Relaxed crystal structures

ZnGaPS (R3m), relaxed in r2SCAN+rVV10:
{"group": "R3m", "cell": {"a": 3.869, "c": 18.674}, "sites": [["Zn", "3a", 0, 0, 0], ["Ga", "3a", 0, 0, 0.5216], ["S", "3a", 0, 0, 0.1356], ["P", "3a", 0, 0, 0.6419]]}

InGa2N3 (Cm), relaxed in r2SCAN+rVV10:
{"group": "Cm", "cell": {"a": 12.172, "b": 3.286, "c": 7.857, "beta": 105.37}, "sites": [["In", "2a", 0, 0, 0], ["In", "2a", 0.328, 0, 0.6574], ["Ga", "2a", 0.0548, 0, 0.598], ["Ga", "2a", 0.3829, 0, 0.275], ["Ga", "2a", 0.6605, 0, 0.3276], ["Ga", "2a", 0.7182, 0, 0.942], ["N", "2a", 0.1285, 0, 0.8578], ["N", "2a", 0.1694, 0, 0.4647], ["N", "2a", 0.4632, 0, 0.5297], ["N", "2a", 0.5103, 0, 0.1697], ["N", "2a", 0.7855, 0, 0.2048], ["N", "2a", 0.837, 0, 0.8255]]}
